Gd3InO (Pm-3m)

This crystal was modelled from Gd3GaO (Pm-3m; itself a constructed crystal) by replacing Ga by In.

Structure relaxed by PBEsol in the program VASP. Also run on that structure: the hybrid HSE06 (VASP). Relaxed separately: the machine-learned potential MACE-MPA-0.

Computing times, on virtual CPUs of a shared Intel Xeon server
Method | k-points | One run
PBEsol (VASP) | 9×9×9 | 2.6 min on 16 CPUs
HSE06 (VASP) | 8×8×8 | 1.8 h on 16 CPUs
MACE-MPA-0 | n/a | under 1 s on 1 CPU
One run is the wall time to compute the 5-atom cell from scratch, at fixed geometry with those k-points, plus any analysis of its bands, orbitals and charges, which differs between methods. HSE06 (VASP) takes its exact exchange from every second k-point along each axis.

PBEsol: Without U the 4f levels lie too near the Fermi level. HSE06: An open 4f shell can settle in one of several states. HSE06 tends to make a metal's bands too wide and its moments too large, so a GGA is often nearer to measurement. The density of states is a broadened average over interpolated bands, and can be 20% or more from the value at the Fermi level itself. The spins were started parallel, and another order may lie lower.

The crystal is cubic (Pm-3m). Its primitive cell in POSCAR format:
Gd3InO
1.0
4.776 0 0
0 4.776 0
0 0 4.776
O In Gd
1 1 3
Direct
0.5 0.5 0.5
0 0 0
0 0.5 0.5
0.5 0 0.5
0.5 0.5 0

At 0 K, MACE-MPA-0 finds no imaginary vibration in a supercell of 40 atoms.

Formation energy (eV/atom): PBEsol gives −1.516, MACE-MPA-0 gives −1.482
Spin moment per atom (μB): PBEsol gives 4.22, HSE06 gives 4.43
Volume per atom (Å³): PBEsol gives 21.79, MACE-MPA-0 gives 23.17
Bulk modulus (GPa): MACE-MPA-0 gives 87
Density of states within 0.4 eV of E_F (states/eV per atom): PBEsol gives 1.68, HSE06 gives 0.46

It has no band gap in PBEsol, and the states at the Fermi level are mainly Gd f and Gd d. It has none in HSE06 either.